Relaxed structures: TaCo2Ni

The outermost plane of Co on both faces of a (0001) film of TaCo2Ni was replaced by Cu, Ru or Ir. The film has 24 atoms in its cell. They relaxed, at the in-plane lattice that an earlier step gave it.

A (0001) film of TaCo2Ni, about 12 Å thick (on the ordered crystal's own axes), spin-polarized, relaxed in PBEsol:
24
Lattice="5.1122 0 0 -2.5561 4.4273 0 0 0 23.5198" pbc="T T F"
Ta 0 0 6.619
Co -1.276 2.215 6.631
Co 1.276 2.215 6.631
Co 0 4.425 6.631
Ni 1.281 0.74 8.652
Ni 3.831 0.74 8.652
Ni 2.556 2.948 8.652
Ta 0 2.952 8.668
Co 0 1.397 10.705
Co -1.346 3.729 10.705
Co 1.346 3.729 10.705
Ta 2.556 1.476 10.864
Ta 0 2.952 12.656
Co 1.21 0.699 12.815
Co 3.902 0.699 12.815
Co 2.556 3.03 12.815
Ni 0 1.48 14.868
Ta 2.556 1.476 14.852
Ni -1.275 3.687 14.868
Ni 1.275 3.687 14.868
Ta 0 0 16.901
Co 2.556 0.003 16.889
Co 1.28 2.212 16.889
Co 3.832 2.212 16.889

A (0001) film of TaCo2Ni, about 12 Å thick (on the ordered crystal's own axes), with Cu for the outermost Co, relaxed in PBEsol:
24
Lattice="5.1122 0 0 -2.5561 4.4273 0 0 0 23.283" pbc="T T F"
Cu 2.556 0.04 6.401
Cu 1.313 2.194 6.401
Cu 3.8 2.194 6.401
Ta 0 0 6.488
Ni 1.264 0.73 8.503
Ni 3.848 0.73 8.503
Ni 2.556 2.968 8.503
Ta 0 2.952 8.647
Co 0 1.404 10.557
Co -1.34 3.725 10.557
Co 1.34 3.725 10.557
Ta 2.556 1.476 10.765
Ta 0 2.952 12.518
Co 1.216 0.702 12.726
Co 3.896 0.702 12.726
Co 2.556 3.023 12.726
Ta 2.556 1.476 14.636
Ni 0 1.46 14.78
Ni -1.292 3.697 14.78
Ni 1.292 3.697 14.78
Ta 0 0 16.795
Cu -1.244 2.234 16.882
Cu 1.244 2.234 16.882
Cu 0 4.387 16.882

A (0001) film of TaCo2Ni, about 12 Å thick (on the ordered crystal's own axes), with Ru for the outermost Co, relaxed in PBEsol:
24
Lattice="5.1122 0 0 -2.5561 4.4273 0 0 0 23.283" pbc="T T F"
Ta 0 0 6.419
Ru 2.556 0.002 6.373
Ru 1.28 2.212 6.373
Ru 3.832 2.212 6.373
Ni 1.272 0.734 8.528
Ni 3.841 0.734 8.528
Ni 2.556 2.959 8.528
Ta 0 2.952 8.606
Co 0 1.394 10.592
Co -1.349 3.73 10.592
Co 1.349 3.73 10.592
Ta 2.556 1.476 10.724
Ta 0 2.952 12.559
Co 1.208 0.697 12.691
Co 3.905 0.697 12.691
Co 2.556 3.033 12.691
Ta 2.556 1.476 14.677
Ni 0 1.468 14.756
Ni -1.285 3.693 14.756
Ni 1.285 3.693 14.756
Ta 0 0 16.864
Ru -1.276 2.215 16.91
Ru 1.276 2.215 16.91
Ru 0 4.425 16.91

A (0001) film of TaCo2Ni, about 12 Å thick (on the ordered crystal's own axes), with Ir for the outermost Co, spin-polarized, relaxed in PBEsol:
24
Lattice="5.1122 0 0 -2.5561 4.4273 0 0 0 23.283" pbc="T T F"
Ta 0 0 6.394
Ir -1.274 2.216 6.376
Ir 1.274 2.216 6.376
Ir 0 4.422 6.376
Ni 1.274 0.735 8.535
Ni 3.839 0.735 8.535
Ni 2.556 2.957 8.535
Ta 0 2.952 8.584
Co 0 1.391 10.593
Co -1.351 3.732 10.593
Co 1.351 3.732 10.593
Ta 2.556 1.476 10.726
Ta 0 2.952 12.557
Co 1.205 0.696 12.69
Co 3.907 0.696 12.69
Co 2.556 3.036 12.69
Ni 0 1.471 14.748
Ta 2.556 1.476 14.699
Ni -1.283 3.692 14.748
Ni 1.283 3.692 14.748
Ta 0 0 16.889
Ir 2.556 0.005 16.907
Ir 1.283 2.211 16.907
Ir 3.83 2.211 16.907
